Relaxed point defects in Sn3GeO6 (R3)

Each is one defect in a periodic cell, named by the atoms that it adds and removes. Nearby atoms may have rearranged, and its site needn't be the most stable one. Unless it was free, the lattice is the bulk crystal's, which may come from another functional.

N in place of one O atom (Ge14NO83Sn42, charge -1), relaxed in r2SCAN+rVV10:
140
Lattice="10.2537 8.88 0 -2.5634 13.32 0 2.5634 7.4 13.7733" pbc="T T T"
Sn 0.007 2.959 0.002
Ge 2.558 10.359 0.011
Ge 7.698 10.366 0.011
Sn 5.119 11.841 0
Ge 5.119 14.794 0.003
Sn -0.021 11.872 0.094
Ge -0.012 14.763 0.108
O 1.734 2.893 1.099
O 4.394 4.547 1.085
O 1.57 5.98 1.081
O -0.84 7.248 1.077
O 4.299 7.266 1.073
O 1.827 8.956 1.09
O 6.943 8.97 1.079
O -0.991 10.327 1.073
O 4.155 10.388 1.076
O 9.252 10.439 1.095
O 1.775 11.672 1.113
O 6.851 11.705 1.088
O 4.372 13.412 1.087
O 9.501 13.418 1.075
O 6.7 14.84 1.08
O 1.624 14.894 1.131
O 4.312 16.154 1.071
O 6.931 17.829 1.066
O 4.141 19.295 1.081
O 6.863 20.541 1.077
N -0.703 13.413 1.218
Sn 2.576 4.47 2.214
Sn 0.005 8.85 2.206
Sn 5.135 8.873 2.205
Sn 2.53 13.322 2.221
Sn 7.694 13.316 2.203
Sn 5.133 17.764 2.2
Sn 7.739 22.192 2.219
Sn 7.694 10.356 4.648
Sn -0.003 14.807 4.65
Sn 2.562 10.361 4.655
Sn 5.123 14.801 4.658
Sn 10.254 14.798 4.659
Sn 2.561 19.242 4.659
Sn 7.686 19.25 4.651
O 3.31 6.018 5.805
O 0.991 7.442 5.801
O 3.385 8.737 5.799
O 0.747 10.458 5.799
O 5.87 10.457 5.803
O 3.553 11.884 5.801
O 8.684 11.883 5.801
O 0.821 13.179 5.798
O 5.947 13.179 5.799
O 11.078 13.179 5.803
O 3.311 14.9 5.805
O 8.436 14.896 5.799
O 0.996 16.328 5.808
O 6.118 16.323 5.8
O 3.388 17.62 5.801
O 8.513 17.618 5.798
O 5.873 19.342 5.799
O 3.554 20.763 5.803
O 8.681 20.762 5.804
O 5.945 22.062 5.808
O 8.438 23.78 5.808
Ge 2.563 7.401 6.884
Sn 5.124 8.882 6.874
Ge -0.001 11.841 6.882
Ge 5.125 11.839 6.882
Ge 10.252 11.84 6.886
Sn 2.56 13.322 6.873
Sn 7.688 13.319 6.873
Ge 2.563 16.284 6.887
Ge 7.69 16.281 6.881
Sn 0 17.76 6.879
Sn 5.128 17.762 6.873
Sn 10.251 17.76 6.872
Ge 5.125 20.722 6.885
Sn 7.689 22.201 6.874
O 1.817 6.012 7.964
O 4.138 7.451 7.965
O 1.731 8.742 7.961
O 4.377 10.451 7.964
O 1.575 11.891 7.962
O 6.701 11.89 7.964
O 4.295 13.182 7.961
O 9.422 13.183 7.963
O 1.819 14.891 7.966
O 6.944 14.891 7.96
O 4.141 16.331 7.964
O 9.266 16.329 7.963
O 1.735 17.625 7.968
O 6.86 17.622 7.961
O 4.382 19.33 7.962
O 9.509 19.33 7.962
O 6.703 20.77 7.964
O 4.292 22.059 7.966
O 9.422 22.061 7.962
O 6.944 23.77 7.966
O 9.265 25.212 7.969
Sn 2.562 10.36 9.098
Sn 7.689 10.357 9.098
Sn 0 14.798 9.099
Sn 5.127 14.798 9.096
Sn 10.254 14.801 9.098
Sn 2.566 19.245 9.101
Sn 7.69 19.241 9.098
Sn 2.601 7.399 11.599
Sn 5.133 11.8 11.59
Sn 2.568 16.325 11.586
Sn 7.694 16.289 11.57
Sn 5.101 20.717 11.582
Sn 10.245 20.711 11.561
Sn 7.69 25.153 11.559
O 3.565 8.947 12.694
O 5.937 10.203 12.74
O 3.304 11.941 12.688
O 6.122 13.363 12.689
O 3.381 14.667 12.689
O 8.522 14.664 12.692
O 0.728 16.355 12.67
O 5.863 16.378 12.684
O 11.01 16.382 12.702
O 3.534 17.83 12.744
O 8.687 17.81 12.697
O 0.842 19.057 12.677
O 5.954 19.085 12.691
O 11.075 19.108 12.695
O 3.342 20.817 12.722
O 8.434 20.812 12.695
O 11.243 22.236 12.682
O 6.119 22.25 12.692
O 8.513 23.523 12.679
O 5.874 25.261 12.687
O 8.674 26.674 12.682
Ge 2.561 13.32 13.767
Ge 7.696 13.325 13.772
Sn 5.125 14.798 13.758
Sn 10.269 14.801 13.77
Sn 5.128 23.686 13.77
Sn 10.248 23.666 13.758
Ge 10.257 26.625 13.764
